Relaxed structures from a DFT study of these cases:
- a 2-atom Sb cluster on TiN(111), with a full layer of NH in the places of the next N
- a single Sb adatom on TiN(111), with a full layer of NH in the places of the next N
- a 3-atom Sb cluster on TiN(111), with a full layer of NH in the places of the next N
- a 4-atom Sb cluster on TiN(111), with a full layer of NH in the places of the next N
- a 5-atom Sb cluster on TiN(111), with a full layer of NH in the places of the next N
- a 6-atom Sb cluster on TiN(111), with a full layer of NH in the places of the next N

They can include metastable forms and reference structures, such as a clean host or a free molecule. Learned potentials proposed many of the starting structures, and made any amorphous part.

A slab (H12N48O12SbTi48, net moment 2.5 μB), relaxed in r2SCAN+rVV10 with the first 48 atoms held:
121
Lattice="10.3475 0 0 -5.1737 8.9612 0 0 0 28.9" pbc="T T F"
O 1.725 0 2
O 6.898 0 2
O -0.862 1.494 2
O 4.311 1.494 2
O 1.725 2.987 2
O 6.898 2.987 2
O -0.862 4.481 2
O 4.311 4.481 2
O -3.449 5.974 2
O 1.725 5.974 2
O -0.862 7.468 2
O 4.311 7.468 2
Ti 3.449 0 2.95
Ti 8.623 0 2.95
Ti 0.862 1.494 2.95
Ti 6.036 1.494 2.95
Ti -1.725 2.987 2.95
Ti 3.449 2.987 2.95
Ti 0.862 4.481 2.95
Ti 6.036 4.481 2.95
Ti -1.725 5.974 2.95
Ti 3.449 5.974 2.95
Ti -4.312 7.468 2.95
Ti 0.862 7.468 2.95
N 0 0 4.17
N 5.174 0 4.17
N 2.587 1.494 4.17
N 7.761 1.494 4.17
N 0 2.987 4.17
N 5.174 2.987 4.17
N -2.587 4.481 4.17
N 2.587 4.481 4.17
N 0 5.974 4.17
N 5.174 5.974 4.17
N -2.587 7.468 4.17
N 2.587 7.468 4.17
Ti 1.725 0 5.389
Ti 6.898 0 5.389
Ti -0.862 1.494 5.389
Ti 4.311 1.494 5.389
Ti 1.725 2.987 5.389
Ti 6.898 2.987 5.389
Ti -0.862 4.481 5.389
Ti 4.311 4.481 5.389
Ti -3.449 5.974 5.389
Ti 1.725 5.974 5.389
Ti -0.862 7.468 5.389
Ti 4.311 7.468 5.389
N 3.449 0 6.606
N 8.623 0.001 6.606
N 0.863 1.493 6.605
N 6.036 1.494 6.606
N -1.725 2.987 6.605
N 3.45 2.987 6.605
N 0.862 4.48 6.603
N 6.035 4.481 6.606
N -1.725 5.974 6.605
N 3.449 5.975 6.605
N -4.312 7.468 6.606
N 0.863 7.468 6.605
Ti 0.002 0.002 7.824
Ti 2.588 1.492 7.822
Ti 7.762 1.496 7.824
Ti 0 2.987 7.819
Ti 5.173 2.986 7.823
Ti 2.587 4.481 7.815
Ti 7.759 4.481 7.822
Ti 0 5.974 7.816
Ti 5.172 5.975 7.822
Ti -2.588 7.467 7.823
Ti 2.587 7.469 7.821
Ti 0.002 8.96 7.822
N 1.724 0 9.049
N 6.898 0 9.047
N -0.863 1.493 9.048
N 4.312 1.493 9.047
N 1.725 2.986 9.041
N 6.899 2.987 9.049
N -0.864 4.48 9.041
N 4.313 4.481 9.044
N -3.45 5.974 9.047
N 1.726 5.976 9.04
N -0.863 7.469 9.044
N 4.311 7.468 9.047
Ti 3.445 0.007 10.285
Ti 0.858 1.496 10.282
Ti 6.034 1.494 10.284
Ti -1.72 2.985 10.282
Ti 3.448 2.993 10.277
Ti 0.863 4.482 10.266
Ti 6.044 4.481 10.284
Ti -1.719 5.976 10.277
Ti 3.448 5.969 10.279
Ti -4.31 7.466 10.284
Ti 0.858 7.464 10.279
Ti 3.445 8.955 10.285
N 5.173 -0.001 11.347
N 2.585 1.498 11.347
N 7.76 1.492 11.347
N 0.001 2.99 11.344
N 5.173 2.988 11.346
N -2.583 4.481 11.347
N 2.589 4.481 11.335
N -0.001 5.976 11.336
N 5.174 5.973 11.347
N -2.586 7.468 11.346
N 2.585 7.464 11.347
N 5.173 8.96 11.347
H 0.001 0.008 12.362
H 2.576 1.537 12.362
H 7.766 1.499 12.362
H 0.029 3.036 12.361
H 5.15 2.998 12.361
H -2.547 4.492 12.362
H 2.558 4.473 12.359
H 0.007 5.945 12.359
H 5.15 5.964 12.362
H 2.562 7.423 12.362
H -2.567 7.455 12.361
H 0.003 8.933 12.362
Sb 1.071 4.836 14.638

A slab (H12N48O12SbTi48, net moment 2.5 μB), relaxed in r2SCAN+rVV10 with the first 48 atoms held:
121
Lattice="10.3475 0 0 -5.1737 8.9612 0 0 0 28.9" pbc="T T F"
O 1.725 0 2
O 6.898 0 2
O -0.862 1.494 2
O 4.311 1.494 2
O 1.725 2.987 2
O 6.898 2.987 2
O -0.862 4.481 2
O 4.311 4.481 2
O -3.449 5.974 2
O 1.725 5.974 2
O -0.862 7.468 2
O 4.311 7.468 2
Ti 3.449 0 2.95
Ti 8.623 0 2.95
Ti 0.862 1.494 2.95
Ti 6.036 1.494 2.95
Ti -1.725 2.987 2.95
Ti 3.449 2.987 2.95
Ti 0.862 4.481 2.95
Ti 6.036 4.481 2.95
Ti -1.725 5.974 2.95
Ti 3.449 5.974 2.95
Ti -4.312 7.468 2.95
Ti 0.862 7.468 2.95
N 0 0 4.17
N 5.174 0 4.17
N 2.587 1.494 4.17
N 7.761 1.494 4.17
N 0 2.987 4.17
N 5.174 2.987 4.17
N -2.587 4.481 4.17
N 2.587 4.481 4.17
N 0 5.974 4.17
N 5.174 5.974 4.17
N -2.587 7.468 4.17
N 2.587 7.468 4.17
Ti 1.725 0 5.389
Ti 6.898 0 5.389
Ti -0.862 1.494 5.389
Ti 4.311 1.494 5.389
Ti 1.725 2.987 5.389
Ti 6.898 2.987 5.389
Ti -0.862 4.481 5.389
Ti 4.311 4.481 5.389
Ti -3.449 5.974 5.389
Ti 1.725 5.974 5.389
Ti -0.862 7.468 5.389
Ti 4.311 7.468 5.389
N 3.45 0.001 6.605
N 8.623 0 6.606
N 0.862 1.494 6.606
N 6.036 1.493 6.605
N -1.725 2.987 6.604
N 3.449 2.987 6.605
N 0.862 4.481 6.606
N 6.036 4.481 6.603
N -1.724 5.975 6.604
N 3.449 5.974 6.605
N -4.311 7.468 6.604
N 0.863 7.468 6.606
Ti 0.001 -0.001 7.823
Ti 5.175 0 7.822
Ti 2.587 1.495 7.822
Ti 7.762 1.492 7.821
Ti -0.002 2.987 7.822
Ti 5.174 2.987 7.817
Ti -2.586 4.481 7.818
Ti 2.585 4.481 7.822
Ti -0.001 5.975 7.823
Ti 5.174 5.975 7.818
Ti -2.586 7.47 7.821
Ti 2.587 7.466 7.822
N 1.725 0.001 9.047
N 6.898 0 9.047
N -0.862 1.494 9.048
N 4.311 1.492 9.044
N 1.725 2.987 9.047
N 6.9 2.986 9.041
N -0.861 4.481 9.046
N 4.31 4.481 9.041
N -3.449 5.975 9.041
N 1.725 5.975 9.048
N -0.862 7.468 9.047
N 4.31 7.469 9.046
Ti 8.621 0.006 10.284
Ti 0.864 1.494 10.282
Ti 6.033 1.498 10.279
Ti -1.725 2.992 10.281
Ti 3.455 2.987 10.279
Ti 0.868 4.482 10.283
Ti 6.036 4.48 10.268
Ti -1.725 5.972 10.277
Ti 3.453 5.976 10.281
Ti 0.862 7.469 10.282
Ti 6.034 7.466 10.278
Ti -1.727 8.957 10.283
N 0 0 11.346
N 5.173 0.001 11.346
N 2.588 1.494 11.346
N 7.758 1.497 11.347
N 0.001 2.988 11.346
N 5.173 2.986 11.336
N -2.588 4.482 11.339
N 2.591 4.481 11.347
N 0 5.974 11.346
N 5.175 5.974 11.339
N -2.589 7.465 11.346
N 2.587 7.469 11.347
H 5.174 0.022 12.361
H 2.605 1.505 12.361
H 7.733 1.526 12.362
H -0.011 2.992 12.361
H 5.19 3.013 12.361
H 2.628 4.473 12.362
H 7.72 4.494 12.359
H 5.205 5.946 12.359
H -0.016 5.969 12.36
H -2.609 7.43 12.361
H 2.596 7.461 12.361
H 5.178 8.946 12.36
Sb 5.961 4.361 14.637

A slab (H12N48O12SbTi48, net moment 2.5 μB), relaxed in r2SCAN+rVV10 with the first 48 atoms held:
121
Lattice="10.3475 0 0 -5.1737 8.9612 0 0 0 28.9" pbc="T T F"
O 1.725 0 2
O 6.898 0 2
O -0.862 1.494 2
O 4.311 1.494 2
O 1.725 2.987 2
O 6.898 2.987 2
O -0.862 4.481 2
O 4.311 4.481 2
O -3.449 5.974 2
O 1.725 5.974 2
O -0.862 7.468 2
O 4.311 7.468 2
Ti 3.449 0 2.95
Ti 8.623 0 2.95
Ti 0.862 1.494 2.95
Ti 6.036 1.494 2.95
Ti -1.725 2.987 2.95
Ti 3.449 2.987 2.95
Ti 0.862 4.481 2.95
Ti 6.036 4.481 2.95
Ti -1.725 5.974 2.95
Ti 3.449 5.974 2.95
Ti -4.312 7.468 2.95
Ti 0.862 7.468 2.95
N 0 0 4.17
N 5.174 0 4.17
N 2.587 1.494 4.17
N 7.761 1.494 4.17
N 0 2.987 4.17
N 5.174 2.987 4.17
N -2.587 4.481 4.17
N 2.587 4.481 4.17
N 0 5.974 4.17
N 5.174 5.974 4.17
N -2.587 7.468 4.17
N 2.587 7.468 4.17
Ti 1.725 0 5.389
Ti 6.898 0 5.389
Ti -0.862 1.494 5.389
Ti 4.311 1.494 5.389
Ti 1.725 2.987 5.389
Ti 6.898 2.987 5.389
Ti -0.862 4.481 5.389
Ti 4.311 4.481 5.389
Ti -3.449 5.974 5.389
Ti 1.725 5.974 5.389
Ti -0.862 7.468 5.389
Ti 4.311 7.468 5.389
N 3.449 0 6.604
N 8.623 0 6.605
N 0.862 1.493 6.605
N 6.036 1.494 6.605
N -1.724 2.986 6.604
N 3.449 2.987 6.606
N 0.862 4.48 6.604
N 6.035 4.481 6.604
N -1.725 5.974 6.602
N 3.449 5.974 6.606
N -4.312 7.467 6.604
N 0.862 7.468 6.604
Ti 5.174 0.001 7.819
Ti 2.587 1.492 7.821
Ti 7.761 1.494 7.821
Ti 0 2.985 7.819
Ti 5.174 2.989 7.82
Ti -2.587 4.48 7.814
Ti 2.584 4.48 7.822
Ti 0 5.974 7.816
Ti 5.172 5.974 7.82
Ti -2.587 7.467 7.814
Ti 2.584 7.468 7.822
Ti 5.174 8.959 7.82
N 1.723 0.001 9.043
N 6.898 0 9.047
N -0.862 1.493 9.046
N 4.312 1.494 9.046
N 1.724 2.987 9.047
N 6.897 2.986 9.043
N -0.862 4.48 9.04
N 4.312 4.481 9.047
N 1.726 5.974 9.046
N 6.896 5.974 9.04
N -0.862 7.469 9.04
N 4.312 7.468 9.046
Ti 8.624 0.002 10.282
Ti 0.859 1.502 10.283
Ti 6.033 1.487 10.283
Ti 3.45 2.986 10.282
Ti 8.62 2.991 10.275
Ti 0.862 4.486 10.279
Ti 6.042 4.479 10.279
Ti -1.726 5.975 10.264
Ti 3.457 5.975 10.284
Ti -4.305 7.471 10.28
Ti 0.863 7.464 10.279
Ti -1.728 8.958 10.275
N 0.001 0.001 11.345
N 2.587 1.493 11.344
N 7.76 1.494 11.345
N -0.003 2.991 11.346
N 5.174 2.986 11.345
N -2.587 4.48 11.335
N 2.587 4.481 11.345
N -0.002 5.974 11.34
N 5.177 5.974 11.346
N -2.587 7.469 11.335
N 2.588 7.467 11.345
N -0.003 8.958 11.346
H 2.592 1.473 12.359
H 7.766 1.514 12.359
H -0.03 3.024 12.361
H 5.189 2.996 12.36
H -2.56 4.499 12.358
H 2.576 4.485 12.36
H -0.05 5.975 12.358
H 5.223 5.974 12.361
H -2.558 7.448 12.359
H 2.577 7.465 12.36
H -0.03 8.925 12.361
H -5.158 8.953 12.36
Sb -1.958 5.976 14.633

A slab (H12N48O12SbTi48, net moment 2.7 μB), relaxed in RPBE with the first 48 atoms held:
121
Lattice="10.3475 0 0 -5.1737 8.9612 0 0 0 28.9" pbc="T T F"
O 1.725 0 2
O 6.898 0 2
O -0.862 1.494 2
O 4.311 1.494 2
O 1.725 2.987 2
O 6.898 2.987 2
O -0.862 4.481 2
O 4.311 4.481 2
O -3.449 5.974 2
O 1.725 5.974 2
O -0.862 7.468 2
O 4.311 7.468 2
Ti 3.449 0 2.95
Ti 8.623 0 2.95
Ti 0.862 1.494 2.95
Ti 6.036 1.494 2.95
Ti -1.725 2.987 2.95
Ti 3.449 2.987 2.95
Ti 0.862 4.481 2.95
Ti 6.036 4.481 2.95
Ti -1.725 5.974 2.95
Ti 3.449 5.974 2.95
Ti -4.312 7.468 2.95
Ti 0.862 7.468 2.95
N 0 0 4.17
N 5.174 0 4.17
N 2.587 1.494 4.17
N 7.761 1.494 4.17
N 0 2.987 4.17
N 5.174 2.987 4.17
N -2.587 4.481 4.17
N 2.587 4.481 4.17
N 0 5.974 4.17
N 5.174 5.974 4.17
N -2.587 7.468 4.17
N 2.587 7.468 4.17
Ti 1.725 0 5.389
Ti 6.898 0 5.389
Ti -0.862 1.494 5.389
Ti 4.311 1.494 5.389
Ti 1.725 2.987 5.389
Ti 6.898 2.987 5.389
Ti -0.862 4.481 5.389
Ti 4.311 4.481 5.389
Ti -3.449 5.974 5.389
Ti 1.725 5.974 5.389
Ti -0.862 7.468 5.389
Ti 4.311 7.468 5.389
N 3.449 0.001 6.639
N 8.623 0 6.641
N 0.862 1.493 6.64
N 6.036 1.494 6.64
N -1.724 2.986 6.639
N 3.449 2.987 6.641
N 0.863 4.48 6.639
N 6.035 4.481 6.639
N -1.725 5.974 6.637
N 3.449 5.974 6.64
N -4.312 7.468 6.639
N 0.862 7.468 6.639
Ti 5.174 0.002 7.881
Ti 2.588 1.492 7.883
Ti 7.762 1.495 7.883
Ti 0 2.986 7.881
Ti 5.175 2.989 7.882
Ti -2.587 4.48 7.875
Ti 2.584 4.48 7.883
Ti -0.001 5.974 7.876
Ti 5.172 5.974 7.88
Ti -2.587 7.468 7.875
Ti 2.584 7.468 7.882
Ti -5.173 8.959 7.882
N 1.724 0 9.122
N 6.898 0 9.124
N -0.862 1.494 9.124
N 4.312 1.494 9.123
N 1.724 2.987 9.124
N 6.898 2.986 9.123
N -0.861 4.478 9.116
N 4.311 4.48 9.123
N 1.725 5.974 9.123
N 6.895 5.974 9.115
N -0.861 7.47 9.115
N 4.311 7.468 9.123
Ti 8.624 0.001 10.378
Ti 0.859 1.5 10.38
Ti 6.032 1.487 10.38
Ti 3.449 2.986 10.379
Ti 8.619 2.992 10.377
Ti 0.861 4.487 10.377
Ti 6.041 4.479 10.376
Ti -1.725 5.975 10.351
Ti 3.457 5.974 10.379
Ti -4.305 7.47 10.376
Ti 0.862 7.463 10.376
Ti -1.729 8.957 10.376
N 0 0 11.47
N 2.586 1.494 11.47
N 7.76 1.493 11.47
N -0.001 2.99 11.472
N 5.173 2.986 11.47
N -2.586 4.485 11.465
N 2.588 4.482 11.47
N -0.005 5.975 11.464
N 5.178 5.974 11.471
N -2.585 7.464 11.464
N 2.588 7.467 11.47
N -0.002 8.957 11.472
H 2.588 1.478 12.49
H 7.76 1.504 12.491
H -0.013 3.007 12.492
H 5.182 2.993 12.491
H 2.581 4.486 12.49
H -2.56 4.551 12.487
H -0.07 5.98 12.486
H 5.205 5.975 12.491
H -2.555 7.403 12.487
H 2.579 7.463 12.49
H -0.019 8.935 12.493
H -5.163 8.953 12.491
Sb -1.934 6.188 15.412

A slab (H12N48O12SbTi48, net moment 2.4 μB), relaxed in PBEsol with the first 48 atoms held:
121
Lattice="10.3475 0 0 -5.1737 8.9612 0 0 0 28.9" pbc="T T F"
O 1.725 0 2
O 6.898 0 2
O -0.862 1.494 2
O 4.311 1.494 2
O 1.725 2.987 2
O 6.898 2.987 2
O -0.862 4.481 2
O 4.311 4.481 2
O -3.449 5.974 2
O 1.725 5.974 2
O -0.862 7.468 2
O 4.311 7.468 2
Ti 3.449 0 2.95
Ti 8.623 0 2.95
Ti 0.862 1.494 2.95
Ti 6.036 1.494 2.95
Ti -1.725 2.987 2.95
Ti 3.449 2.987 2.95
Ti 0.862 4.481 2.95
Ti 6.036 4.481 2.95
Ti -1.725 5.974 2.95
Ti 3.449 5.974 2.95
Ti -4.312 7.468 2.95
Ti 0.862 7.468 2.95
N 0 0 4.17
N 5.174 0 4.17
N 2.587 1.494 4.17
N 7.761 1.494 4.17
N 0 2.987 4.17
N 5.174 2.987 4.17
N -2.587 4.481 4.17
N 2.587 4.481 4.17
N 0 5.974 4.17
N 5.174 5.974 4.17
N -2.587 7.468 4.17
N 2.587 7.468 4.17
Ti 1.725 0 5.389
Ti 6.898 0 5.389
Ti -0.862 1.494 5.389
Ti 4.311 1.494 5.389
Ti 1.725 2.987 5.389
Ti 6.898 2.987 5.389
Ti -0.862 4.481 5.389
Ti 4.311 4.481 5.389
Ti -3.449 5.974 5.389
Ti 1.725 5.974 5.389
Ti -0.862 7.468 5.389
Ti 4.311 7.468 5.389
N 3.45 0.001 6.591
N 8.623 0 6.593
N 0.863 1.493 6.593
N 6.036 1.494 6.593
N -1.724 2.986 6.591
N 3.449 2.987 6.593
N 0.863 4.48 6.591
N 6.035 4.481 6.591
N -1.724 5.974 6.589
N 3.449 5.974 6.593
N -4.312 7.468 6.591
N 0.863 7.468 6.591
Ti 5.175 0.002 7.801
Ti 2.589 1.492 7.803
Ti 7.763 1.496 7.802
Ti 0.001 2.986 7.801
Ti 5.175 2.991 7.801
Ti -2.587 4.48 7.792
Ti 2.583 4.481 7.803
Ti 0 5.974 7.795
Ti 5.172 5.974 7.799
Ti -2.587 7.469 7.792
Ti 2.583 7.468 7.803
Ti -5.173 8.958 7.801
N 1.724 0.003 9.012
N 6.898 -0.001 9.017
N -0.863 1.495 9.015
N 4.311 1.493 9.016
N 1.724 2.988 9.017
N 6.897 2.985 9.012
N -0.86 4.478 9.006
N 4.312 4.481 9.015
N 1.727 5.974 9.016
N 6.895 5.974 9.003
N -0.86 7.471 9.006
N 4.312 7.468 9.015
Ti 8.623 0.002 10.239
Ti 0.857 1.503 10.239
Ti 6.031 1.485 10.239
Ti 3.45 2.986 10.24
Ti 8.616 2.997 10.238
Ti 0.86 4.49 10.239
Ti 6.045 4.479 10.233
Ti -1.727 5.974 10.203
Ti 3.462 5.974 10.242
Ti -4.302 7.47 10.234
Ti 0.86 7.459 10.239
Ti -1.732 8.952 10.239
N 0 0.003 11.302
N 2.585 1.494 11.302
N 7.759 1.493 11.302
N -0.003 2.992 11.305
N 5.174 2.985 11.302
N -2.588 4.484 11.294
N 2.59 4.481 11.303
N -0.004 5.974 11.3
N 5.181 5.974 11.305
N -2.587 7.465 11.294
N 2.59 7.468 11.303
N -0.003 8.957 11.305
H 2.587 1.47 12.325
H 7.761 1.52 12.326
H -0.029 3.026 12.328
H 5.2 3.009 12.325
H 2.575 4.491 12.326
H -2.555 4.57 12.331
H -0.113 5.973 12.327
H 5.256 5.974 12.328
H -2.555 7.377 12.331
H 2.575 7.459 12.326
H -5.15 8.942 12.325
H -0.03 8.921 12.328
Sb -2.067 5.98 14.52

A slab (H12N48O12Sb2Ti48, net moment 0.3 μB), relaxed in r2SCAN+rVV10 with the first 48 atoms held:
122
Lattice="10.3475 0 0 -5.1737 8.9612 0 0 0 28.9" pbc="T T F"
O 1.725 0 2
O 6.898 0 2
O -0.862 1.494 2
O 4.311 1.494 2
O 1.725 2.987 2
O 6.898 2.987 2
O -0.862 4.481 2
O 4.311 4.481 2
O -3.449 5.974 2
O 1.725 5.974 2
O -0.862 7.468 2
O 4.311 7.468 2
Ti 3.449 0 2.95
Ti 8.623 0 2.95
Ti 0.862 1.494 2.95
Ti 6.036 1.494 2.95
Ti -1.725 2.987 2.95
Ti 3.449 2.987 2.95
Ti 0.862 4.481 2.95
Ti 6.036 4.481 2.95
Ti -1.725 5.974 2.95
Ti 3.449 5.974 2.95
Ti -4.312 7.468 2.95
Ti 0.862 7.468 2.95
N 0 0 4.17
N 5.174 0 4.17
N 2.587 1.494 4.17
N 7.761 1.494 4.17
N 0 2.987 4.17
N 5.174 2.987 4.17
N -2.587 4.481 4.17
N 2.587 4.481 4.17
N 0 5.974 4.17
N 5.174 5.974 4.17
N -2.587 7.468 4.17
N 2.587 7.468 4.17
Ti 1.725 0 5.389
Ti 6.898 0 5.389
Ti -0.862 1.494 5.389
Ti 4.311 1.494 5.389
Ti 1.725 2.987 5.389
Ti 6.898 2.987 5.389
Ti -0.862 4.481 5.389
Ti 4.311 4.481 5.389
Ti -3.449 5.974 5.389
Ti 1.725 5.974 5.389
Ti -0.862 7.468 5.389
Ti 4.311 7.468 5.389
N 3.448 0 6.604
N 8.623 0 6.605
N 0.861 1.493 6.606
N 6.036 1.494 6.604
N -1.725 2.987 6.606
N 3.449 2.986 6.605
N 0.862 4.48 6.607
N 6.037 4.481 6.606
N -1.724 5.974 6.606
N 3.45 5.973 6.606
N -4.312 7.467 6.606
N 0.863 7.467 6.604
Ti 10.345 -0.001 7.822
Ti 2.585 1.493 7.82
Ti 7.76 1.493 7.819
Ti -0.002 2.987 7.823
Ti 5.174 2.987 7.817
Ti -2.586 4.482 7.823
Ti 2.587 4.478 7.821
Ti 0.001 5.973 7.82
Ti 5.175 5.973 7.823
Ti -2.587 7.469 7.82
Ti 2.588 7.464 7.819
Ti -0.001 8.96 7.815
N 1.725 -0.001 9.047
N -0.862 1.494 9.048
N 4.309 1.494 9.038
N 1.723 2.987 9.047
N 6.9 2.989 9.042
N -0.863 4.479 9.049
N 4.311 4.483 9.045
N -3.449 5.974 9.048
N 1.724 5.973 9.046
N -0.863 7.466 9.044
N 4.313 7.467 9.047
N 1.726 8.959 9.04
Ti 3.453 0 10.277
Ti 8.622 0.001 10.281
Ti 0.868 1.493 10.285
Ti 6.034 1.494 10.268
Ti 3.452 2.988 10.276
Ti 8.622 2.981 10.288
Ti 0.862 4.483 10.284
Ti 6.032 4.475 10.283
Ti -1.725 5.971 10.284
Ti 3.446 5.979 10.283
Ti -4.309 7.466 10.285
Ti 0.861 7.473 10.277
N 0.001 -0.001 11.347
N 5.172 0.002 11.328
N 2.592 1.494 11.346
N 7.758 1.492 11.343
N 0.001 2.987 11.348
N 5.172 2.984 11.337
N 2.587 4.481 11.346
N 7.759 4.478 11.348
N 0 5.976 11.346
N 5.173 5.973 11.347
N -2.586 7.467 11.347
N 2.585 7.471 11.344
H 5.19 0.041 12.347
H 10.332 0.002 12.362
H 2.635 1.496 12.363
H 7.695 1.467 12.358
H 5.176 2.939 12.36
H -0.002 2.984 12.363
H 2.601 4.473 12.361
H 7.747 4.466 12.363
H 0.013 6.005 12.362
H 5.168 5.963 12.362
H -2.562 7.488 12.361
H 2.561 7.495 12.362
Sb 5.097 1.813 14.891
Sb 1.447 8.772 14.866

A slab (H12N48O12Sb2Ti48, net moment 0.3 μB), relaxed in r2SCAN+rVV10 with the first 48 atoms held:
122
Lattice="10.3475 0 0 -5.1737 8.9612 0 0 0 28.9" pbc="T T F"
O 1.725 0 2
O 6.898 0 2
O -0.862 1.494 2
O 4.311 1.494 2
O 1.725 2.987 2
O 6.898 2.987 2
O -0.862 4.481 2
O 4.311 4.481 2
O -3.449 5.974 2
O 1.725 5.974 2
O -0.862 7.468 2
O 4.311 7.468 2
Ti 3.449 0 2.95
Ti 8.623 0 2.95
Ti 0.862 1.494 2.95
Ti 6.036 1.494 2.95
Ti -1.725 2.987 2.95
Ti 3.449 2.987 2.95
Ti 0.862 4.481 2.95
Ti 6.036 4.481 2.95
Ti -1.725 5.974 2.95
Ti 3.449 5.974 2.95
Ti -4.312 7.468 2.95
Ti 0.862 7.468 2.95
N 0 0 4.17
N 5.174 0 4.17
N 2.587 1.494 4.17
N 7.761 1.494 4.17
N 0 2.987 4.17
N 5.174 2.987 4.17
N -2.587 4.481 4.17
N 2.587 4.481 4.17
N 0 5.974 4.17
N 5.174 5.974 4.17
N -2.587 7.468 4.17
N 2.587 7.468 4.17
Ti 1.725 0 5.389
Ti 6.898 0 5.389
Ti -0.862 1.494 5.389
Ti 4.311 1.494 5.389
Ti 1.725 2.987 5.389
Ti 6.898 2.987 5.389
Ti -0.862 4.481 5.389
Ti 4.311 4.481 5.389
Ti -3.449 5.974 5.389
Ti 1.725 5.974 5.389
Ti -0.862 7.468 5.389
Ti 4.311 7.468 5.389
N 3.449 0 6.604
N 8.622 0 6.604
N 0.863 1.494 6.604
N 6.035 1.493 6.606
N -1.725 2.986 6.606
N 3.45 2.988 6.606
N 0.862 4.481 6.606
N 6.036 4.48 6.605
N -1.725 5.973 6.605
N 3.449 5.974 6.604
N -4.312 7.467 6.603
N 0.861 7.468 6.605
Ti -0.001 0 7.815
Ti 5.171 0 7.82
Ti 2.587 1.495 7.82
Ti 7.76 1.491 7.819
Ti 0.002 2.986 7.819
Ti 5.176 2.987 7.82
Ti 2.587 4.482 7.82
Ti 7.761 4.478 7.821
Ti -0.003 5.973 7.821
Ti 5.173 5.972 7.816
Ti -2.587 7.467 7.815
Ti 2.583 7.467 7.817
N 1.726 0.002 9.039
N 6.897 0.001 9.045
N -0.863 1.495 9.044
N 4.312 1.494 9.046
N 1.723 2.987 9.047
N 6.897 2.987 9.048
N -0.863 4.48 9.047
N 4.311 4.479 9.046
N -3.448 5.971 9.04
N 1.723 5.973 9.045
N -0.861 7.467 9.043
N 4.31 7.467 9.038
Ti 0.859 1.49 10.281
Ti 6.036 1.493 10.284
Ti 3.446 2.983 10.282
Ti 8.62 2.99 10.283
Ti 0.861 4.481 10.282
Ti 6.031 4.485 10.285
Ti -1.727 5.98 10.281
Ti 3.452 5.975 10.277
Ti -4.31 7.468 10.264
Ti 0.868 7.468 10.28
Ti -1.727 8.956 10.278
Ti 3.453 8.96 10.277
N 2.585 1.489 11.346
N 7.761 1.492 11.346
N -0.001 2.987 11.345
N 5.172 2.986 11.347
N -2.589 4.484 11.347
N 2.586 4.48 11.345
N 0 5.975 11.346
N 5.174 5.977 11.338
N -2.589 7.468 11.337
N 2.59 7.466 11.34
N -5.172 8.96 11.33
N 0 8.959 11.345
H 5.195 8.908 12.348
H 2.573 1.463 12.362
H 7.786 1.461 12.361
H 0.003 2.97 12.36
H 5.172 3.003 12.362
H -2.596 4.505 12.362
H 2.6 4.498 12.36
H -0.006 5.987 12.361
H 5.187 6.047 12.355
H -2.635 7.479 12.361
H 2.62 7.468 12.359
H -0.01 8.951 12.36
Sb 4.143 7.639 14.834
Sb -3.698 7.851 14.88
